Relaxed structures from a DFT study of Mo(cyclo[CCHCHCHCHCH])(CO)3 adsorbed on Mo(110) precovered with 11.4 O per nm²

They can include metastable forms and reference structures, such as a clean host or a free molecule. Learned potentials proposed many of the starting structures, and made any amorphous part.

A slab (C9H5Mo101O23), relaxed in rev-vdW-DF2 with the first 50 atoms held:
138
Lattice="13.6343 0 0 -4.5448 12.8545 0 0 0 25" pbc="T T F"
Mo 0 0 6
Mo 2.727 0 6
Mo 5.454 0 6
Mo 8.181 0 6
Mo 10.907 0 6
Mo -0.909 2.571 6
Mo 1.818 2.571 6
Mo 4.545 2.571 6
Mo 7.272 2.571 6
Mo 9.998 2.571 6
Mo -1.818 5.142 6
Mo 0.909 5.142 6
Mo 3.636 5.142 6
Mo 6.363 5.142 6
Mo 9.089 5.142 6
Mo -2.727 7.713 6
Mo 0 7.713 6
Mo 2.727 7.713 6
Mo 5.454 7.713 6
Mo 8.181 7.713 6
Mo -3.636 10.284 6
Mo -0.909 10.284 6
Mo 1.818 10.284 6
Mo 4.545 10.284 6
Mo 7.272 10.284 6
Mo 0.909 1.286 8.226
Mo 3.636 1.286 8.226
Mo 6.363 1.286 8.226
Mo 9.089 1.286 8.226
Mo 11.816 1.286 8.226
Mo 0 3.856 8.226
Mo 2.727 3.856 8.226
Mo 5.454 3.856 8.226
Mo 8.181 3.856 8.226
Mo 10.907 3.856 8.226
Mo -0.909 6.427 8.226
Mo 1.818 6.427 8.226
Mo 4.545 6.427 8.226
Mo 7.272 6.427 8.226
Mo 9.999 6.427 8.226
Mo -1.818 8.998 8.226
Mo 0.909 8.998 8.226
Mo 3.636 8.998 8.226
Mo 6.363 8.998 8.226
Mo 9.089 8.998 8.226
Mo -2.727 11.569 8.226
Mo 0 11.569 8.226
Mo 2.727 11.569 8.226
Mo 5.454 11.569 8.226
Mo 8.181 11.569 8.226
Mo 5.461 0.004 10.449
Mo 2.708 0.054 10.448
Mo 10.027 2.474 10.422
Mo 9.129 5.058 10.425
Mo 3.65 5.165 10.447
Mo 8.214 7.632 10.445
Mo -4.523 12.806 10.408
Mo 6.38 12.766 10.427
Mo -0.858 2.516 10.462
Mo 7.303 2.533 10.454
Mo 1.819 2.614 10.464
Mo 4.568 2.562 10.487
Mo -1.769 5.1 10.458
Mo 6.384 5.106 10.456
Mo 0.893 5.179 10.507
Mo -2.686 7.688 10.483
Mo -0.019 7.748 10.507
Mo 2.734 7.742 10.452
Mo 5.474 7.687 10.461
Mo 7.304 10.207 10.465
Mo -3.617 10.277 10.457
Mo -0.938 10.331 10.476
Mo 1.812 10.315 10.454
Mo 4.567 10.262 10.471
Mo 3.652 12.827 10.453
Mo 11.985 0.901 12.57
Mo 11.035 3.477 12.588
Mo 10.094 6.028 12.624
Mo 9.162 8.611 12.645
Mo 6.525 1.268 12.694
Mo 3.787 1.416 12.668
Mo 0.903 1.733 12.747
Mo 8.343 3.679 12.694
Mo 5.61 3.838 12.715
Mo 2.855 3.992 12.668
Mo 7.381 6.248 12.709
Mo 4.653 6.396 12.713
Mo 1.904 6.557 12.687
Mo 6.448 8.814 12.719
Mo 3.704 8.953 12.7
Mo 0.948 9.123 12.653
Mo 8.232 11.23 12.679
Mo 5.496 11.416 12.683
Mo 2.741 11.576 12.687
Mo -0.104 11.74 12.69
Mo -2.762 11.936 12.695
Mo 9.256 1.079 12.803
Mo -1.961 9.389 12.788
Mo -0.096 4.284 12.94
Mo -1.04 6.85 12.939
O 0.031 0.059 13.603
O 12.627 2.548 13.653
O 11.741 5.12 13.697
O 10.781 7.662 13.708
O -3.629 10.282 13.665
O 9.713 2.736 13.889
O 6.914 2.874 13.902
O 4.131 2.99 13.87
O 1.392 3.301 13.891
O 8.703 5.283 13.9
O 5.947 5.438 13.921
O 3.189 5.599 13.891
O 7.77 7.865 13.912
O 4.997 8.013 13.915
O 2.228 8.194 13.882
O -0.535 8.543 13.901
O 6.816 10.472 13.895
O 4.064 10.615 13.866
O 1.244 10.758 13.892
O 0.436 5.944 13.951
C 7.651 0.253 14.679
H 2.522 1.245 14.769
C -1.128 12.083 14.773
O 8.839 0.5 14.887
Mo 1.247 12.593 14.978
C 2.653 0.306 15.322
H -0.323 10.136 15.405
C -0.878 11.023 15.708
C 5.523 1.476 15.967
C 2.077 0.28 16.589
O 5.378 2.44 16.578
C 2.089 11.862 16.654
H 1.493 1.139 16.923
C -1.443 11.003 16.993
C -2.263 12.037 17.427
H -1.244 10.146 17.639
O 2.627 11.462 17.59
H -2.719 12.005 18.417

A slab (C9H5Mo101O23), relaxed in rev-vdW-DF2 with the first 50 atoms held:
138
Lattice="13.6343 0 0 -4.5448 12.8545 0 0 0 25" pbc="T T F"
Mo 0 0 6
Mo 2.727 0 6
Mo 5.454 0 6
Mo 8.181 0 6
Mo 10.907 0 6
Mo -0.909 2.571 6
Mo 1.818 2.571 6
Mo 4.545 2.571 6
Mo 7.272 2.571 6
Mo 9.998 2.571 6
Mo -1.818 5.142 6
Mo 0.909 5.142 6
Mo 3.636 5.142 6
Mo 6.363 5.142 6
Mo 9.089 5.142 6
Mo -2.727 7.713 6
Mo 0 7.713 6
Mo 2.727 7.713 6
Mo 5.454 7.713 6
Mo 8.181 7.713 6
Mo -3.636 10.284 6
Mo -0.909 10.284 6
Mo 1.818 10.284 6
Mo 4.545 10.284 6
Mo 7.272 10.284 6
Mo 0.909 1.286 8.226
Mo 3.636 1.286 8.226
Mo 6.363 1.286 8.226
Mo 9.089 1.286 8.226
Mo 11.816 1.286 8.226
Mo 0 3.856 8.226
Mo 2.727 3.856 8.226
Mo 5.454 3.856 8.226
Mo 8.181 3.856 8.226
Mo 10.907 3.856 8.226
Mo -0.909 6.427 8.226
Mo 1.818 6.427 8.226
Mo 4.545 6.427 8.226
Mo 7.272 6.427 8.226
Mo 9.999 6.427 8.226
Mo -1.818 8.998 8.226
Mo 0.909 8.998 8.226
Mo 3.636 8.998 8.226
Mo 6.363 8.998 8.226
Mo 9.089 8.998 8.226
Mo -2.727 11.569 8.226
Mo 0 11.569 8.226
Mo 2.727 11.569 8.226
Mo 5.454 11.569 8.226
Mo 8.181 11.569 8.226
Mo 2.752 0.016 10.442
Mo 7.283 2.537 10.441
Mo 1.848 2.605 10.437
Mo -1.796 5.122 10.449
Mo 9.084 5.074 10.402
Mo 8.191 7.643 10.446
Mo -3.604 10.253 10.444
Mo -4.481 12.809 10.449
Mo 3.669 12.826 10.446
Mo -0.855 2.541 10.472
Mo 10.041 2.507 10.466
Mo 4.574 2.562 10.48
Mo 6.358 5.118 10.455
Mo 0.904 5.173 10.452
Mo 3.645 5.157 10.457
Mo -2.704 7.689 10.464
Mo -0.022 7.728 10.506
Mo 2.726 7.729 10.468
Mo 5.459 7.695 10.469
Mo 7.305 10.223 10.467
Mo -0.929 10.31 10.489
Mo 1.824 10.31 10.461
Mo 4.571 10.266 10.468
Mo 0.932 12.849 10.455
Mo 6.441 12.793 10.479
Mo 9.257 1.187 12.641
Mo 1.151 1.471 12.621
Mo 11.002 3.669 12.637
Mo 9.97 6.033 12.626
Mo 8.332 11.222 12.649
Mo 12.105 1.073 12.692
Mo 6.553 1.267 12.721
Mo 3.85 1.366 12.68
Mo 8.255 3.72 12.666
Mo 5.577 3.834 12.725
Mo 2.818 3.919 12.686
Mo 0.02 3.952 12.718
Mo 7.298 6.278 12.716
Mo 4.602 6.389 12.722
Mo 1.858 6.478 12.675
Mo 9.146 8.61 12.65
Mo 6.444 8.868 12.726
Mo 3.703 8.963 12.712
Mo 0.953 9.088 12.669
Mo 5.528 11.487 12.746
Mo 2.76 11.573 12.704
Mo -0.037 11.662 12.694
Mo -2.67 11.848 12.738
Mo -1.123 6.6 12.843
Mo -1.908 9.249 12.787
O -0.011 0.038 13.676
O 10.831 7.526 13.697
O -3.559 10.197 13.666
O 10.593 0.28 13.833
O 9.618 2.786 13.825
O 12.328 2.835 13.836
O 0.297 5.653 13.808
O -0.507 8.324 13.823
O 4.117 2.947 13.88
O 6.891 2.864 13.922
O 1.402 3.003 13.891
O 8.628 5.319 13.915
O 5.888 5.434 13.938
O 3.138 5.535 13.895
O 7.753 7.894 13.918
O 4.993 8.025 13.909
O 2.22 8.12 13.863
O 6.893 10.511 13.891
O 4.076 10.635 13.891
O 1.301 10.717 13.93
C -1.149 11.868 14.8
H 2.607 1.067 14.89
Mo 1.134 12.607 14.955
C 2.507 0.038 15.253
C 7.545 0.305 15.388
H -0.486 9.859 15.352
C -1.194 10.659 15.565
O 8.567 0.627 15.835
C 5.261 1.477 15.886
C -2.976 12.688 16.273
O 5.058 2.425 16.508
H 0.907 0.652 16.563
C -2.116 10.456 16.586
C 1.402 11.8 16.799
C -3.037 11.457 16.916
H -2.118 9.507 17.125
H -3.777 11.285 17.7
O 1.59 11.35 17.841

A slab (C9H5Mo101O23), relaxed in rev-vdW-DF2 with the first 50 atoms held:
138
Lattice="13.6343 0 0 -4.5448 12.8545 0 0 0 25" pbc="T T F"
Mo 0 0 6
Mo 2.727 0 6
Mo 5.454 0 6
Mo 8.181 0 6
Mo 10.907 0 6
Mo -0.909 2.571 6
Mo 1.818 2.571 6
Mo 4.545 2.571 6
Mo 7.272 2.571 6
Mo 9.998 2.571 6
Mo -1.818 5.142 6
Mo 0.909 5.142 6
Mo 3.636 5.142 6
Mo 6.363 5.142 6
Mo 9.089 5.142 6
Mo -2.727 7.713 6
Mo 0 7.713 6
Mo 2.727 7.713 6
Mo 5.454 7.713 6
Mo 8.181 7.713 6
Mo -3.636 10.284 6
Mo -0.909 10.284 6
Mo 1.818 10.284 6
Mo 4.545 10.284 6
Mo 7.272 10.284 6
Mo 0.909 1.286 8.226
Mo 3.636 1.286 8.226
Mo 6.363 1.286 8.226
Mo 9.089 1.286 8.226
Mo 11.816 1.286 8.226
Mo 0 3.856 8.226
Mo 2.727 3.856 8.226
Mo 5.454 3.856 8.226
Mo 8.181 3.856 8.226
Mo 10.907 3.856 8.226
Mo -0.909 6.427 8.226
Mo 1.818 6.427 8.226
Mo 4.545 6.427 8.226
Mo 7.272 6.427 8.226
Mo 9.999 6.427 8.226
Mo -1.818 8.998 8.226
Mo 0.909 8.998 8.226
Mo 3.636 8.998 8.226
Mo 6.363 8.998 8.226
Mo 9.089 8.998 8.226
Mo -2.727 11.569 8.226
Mo 0 11.569 8.226
Mo 2.727 11.569 8.226
Mo 5.454 11.569 8.226
Mo 8.181 11.569 8.226
Mo 10.025 2.476 10.437
Mo 9.124 5.06 10.427
Mo 3.655 5.166 10.443
Mo 8.214 7.631 10.445
Mo 2.74 7.735 10.424
Mo -3.604 10.261 10.449
Mo -4.516 12.797 10.43
Mo 3.639 12.821 10.439
Mo 6.389 12.757 10.434
Mo 5.466 0.004 10.459
Mo 2.715 0.051 10.455
Mo -0.854 2.52 10.479
Mo 7.282 2.539 10.452
Mo 1.822 2.608 10.471
Mo 4.568 2.565 10.479
Mo -1.773 5.091 10.475
Mo 6.378 5.117 10.457
Mo 0.894 5.187 10.521
Mo -2.682 7.683 10.484
Mo 5.472 7.685 10.458
Mo -0.015 7.752 10.484
Mo 4.553 10.249 10.466
Mo 7.297 10.197 10.459
Mo -0.929 10.332 10.485
Mo 1.808 10.314 10.45
Mo 11.99 0.895 12.624
Mo 9.225 1.158 12.629
Mo 11.039 3.472 12.619
Mo 2.852 3.976 12.646
Mo 10.093 6.035 12.632
Mo 1.879 6.566 12.635
Mo 9.186 8.61 12.646
Mo 1.017 9.079 12.638
Mo 8.308 11.194 12.637
Mo 6.539 1.291 12.738
Mo 3.805 1.396 12.655
Mo 8.307 3.726 12.69
Mo 5.592 3.87 12.717
Mo 7.362 6.276 12.715
Mo 4.608 6.444 12.714
Mo 6.471 8.861 12.715
Mo 3.711 9.001 12.659
Mo 5.501 11.453 12.725
Mo 2.73 11.6 12.707
Mo -0.084 11.715 12.697
Mo -2.743 11.956 12.728
Mo 0.884 1.709 12.778
Mo -1.949 9.398 12.774
Mo -1.045 6.852 12.923
Mo -0.115 4.282 12.964
O 0.034 0.047 13.642
O 12.621 2.571 13.703
O 11.737 5.136 13.719
O 10.802 7.67 13.717
O -3.624 10.281 13.663
O 4.11 2.994 13.85
O 10.521 0.22 13.851
O 9.607 2.724 13.86
O 6.902 2.886 13.915
O 1.387 3.296 13.876
O 8.693 5.322 13.909
O 5.913 5.473 13.92
O 3.134 5.631 13.861
O 0.452 5.979 13.921
O 7.778 7.901 13.912
O 4.967 8.076 13.892
O -0.468 8.523 13.861
O 6.874 10.501 13.89
O 4.03 10.607 13.875
O 1.267 10.709 13.902
H 2.699 1.257 14.849
C -1.196 12.007 14.786
Mo 1.131 12.61 14.961
C 2.548 0.245 15.243
C 7.558 0.239 15.413
H -0.662 9.97 15.363
C -1.302 10.824 15.584
O 8.578 0.528 15.883
C 5.323 1.496 15.873
C 1.634 0.133 16.296
O 5.153 2.464 16.477
H 1.042 1.003 16.588
C -2.203 10.709 16.638
C 1.366 11.787 16.799
C -3.037 11.779 16.973
H -2.256 9.773 17.197
O 1.536 11.324 17.839
H -3.76 11.679 17.784

A slab (C9H5Mo101O23), relaxed in rev-vdW-DF2 with the first 50 atoms held:
138
Lattice="13.6343 0 0 -4.5448 12.8545 0 0 0 25" pbc="T T F"
Mo 0 0 6
Mo 2.727 0 6
Mo 5.454 0 6
Mo 8.181 0 6
Mo 10.907 0 6
Mo -0.909 2.571 6
Mo 1.818 2.571 6
Mo 4.545 2.571 6
Mo 7.272 2.571 6
Mo 9.998 2.571 6
Mo -1.818 5.142 6
Mo 0.909 5.142 6
Mo 3.636 5.142 6
Mo 6.363 5.142 6
Mo 9.089 5.142 6
Mo -2.727 7.713 6
Mo 0 7.713 6
Mo 2.727 7.713 6
Mo 5.454 7.713 6
Mo 8.181 7.713 6
Mo -3.636 10.284 6
Mo -0.909 10.284 6
Mo 1.818 10.284 6
Mo 4.545 10.284 6
Mo 7.272 10.284 6
Mo 0.909 1.286 8.226
Mo 3.636 1.286 8.226
Mo 6.363 1.286 8.226
Mo 9.089 1.286 8.226
Mo 11.816 1.286 8.226
Mo 0 3.856 8.226
Mo 2.727 3.856 8.226
Mo 5.454 3.856 8.226
Mo 8.181 3.856 8.226
Mo 10.907 3.856 8.226
Mo -0.909 6.427 8.226
Mo 1.818 6.427 8.226
Mo 4.545 6.427 8.226
Mo 7.272 6.427 8.226
Mo 9.999 6.427 8.226
Mo -1.818 8.998 8.226
Mo 0.909 8.998 8.226
Mo 3.636 8.998 8.226
Mo 6.363 8.998 8.226
Mo 9.089 8.998 8.226
Mo -2.727 11.569 8.226
Mo 0 11.569 8.226
Mo 2.727 11.569 8.226
Mo 5.454 11.569 8.226
Mo 8.181 11.569 8.226
Mo 7.29 2.532 10.449
Mo 1.803 2.626 10.45
Mo 0.916 5.193 10.448
Mo -0.009 7.769 10.44
Mo -0.92 10.338 10.437
Mo 3.655 12.824 10.449
Mo 2.712 0.071 10.46
Mo -0.87 2.54 10.471
Mo 10.037 2.483 10.474
Mo 4.53 2.583 10.465
Mo 9.128 5.05 10.462
Mo -1.773 5.12 10.463
Mo 6.367 5.104 10.467
Mo 3.616 5.162 10.458
Mo 8.217 7.621 10.459
Mo -2.683 7.693 10.457
Mo 2.719 7.724 10.48
Mo 5.465 7.68 10.463
Mo 4.561 10.242 10.461
Mo 7.309 10.198 10.46
Mo -3.59 10.272 10.457
Mo 1.808 10.289 10.481
Mo -4.517 12.834 10.453
Mo 6.401 12.768 10.468
Mo 0.915 12.85 10.461
Mo 3.634 1.408 12.595
Mo 5.554 3.878 12.642
Mo -0.065 4.172 12.649
Mo 11.966 0.882 12.677
Mo 6.421 1.319 12.68
Mo 0.926 1.555 12.701
Mo 11.04 3.414 12.708
Mo 8.303 3.668 12.726
Mo 10.137 5.99 12.679
Mo 7.399 6.247 12.724
Mo 4.626 6.428 12.704
Mo 1.797 6.607 12.673
Mo -0.928 6.731 12.682
Mo 9.23 8.56 12.676
Mo 6.484 8.81 12.724
Mo 3.733 8.992 12.713
Mo 0.898 9.196 12.682
Mo -1.811 9.289 12.702
Mo 8.312 11.141 12.67
Mo 5.573 11.393 12.736
Mo 2.857 11.567 12.651
Mo -0.032 11.726 12.653
Mo -2.744 11.838 12.688
Mo 9.188 1.08 12.758
Mo 2.729 4.018 12.769
O -3.555 10.196 13.629
O -0.818 2.537 13.683
O -1.726 5.087 13.658
O -2.631 7.638 13.664
O -4.465 12.783 13.664
O 10.537 0.144 13.941
O 4.936 0.499 13.912
O 2.357 2.407 13.892
O 9.614 2.708 13.94
O 6.78 2.927 13.895
O 8.725 5.285 13.922
O 5.907 5.444 13.888
O 3.126 5.61 13.872
O 7.824 7.854 13.921
O 5.021 8.04 13.921
O 2.176 8.205 13.867
O 6.915 10.425 13.919
O 4.102 10.615 13.912
O 1.331 10.867 13.911
O 7.61 0.299 14.001
Mo 1.518 12.386 15.582
H 3.004 0.531 15.941
C -0.47 11.493 15.942
C -1.625 12.296 16
H 0.273 9.456 16.055
C -0.614 10.098 16.06
C -2.881 11.719 16.234
C -1.873 9.527 16.281
H -3.763 12.36 16.303
H -1.964 8.445 16.395
C -3.003 10.339 16.398
C 6.277 1.28 16.482
C 2.981 11.39 16.476
H 9.655 9.896 16.602
O 6.368 2.299 17.016
O 3.815 10.805 17.018
C 0.968 12.122 17.431
O 0.706 12.004 18.558
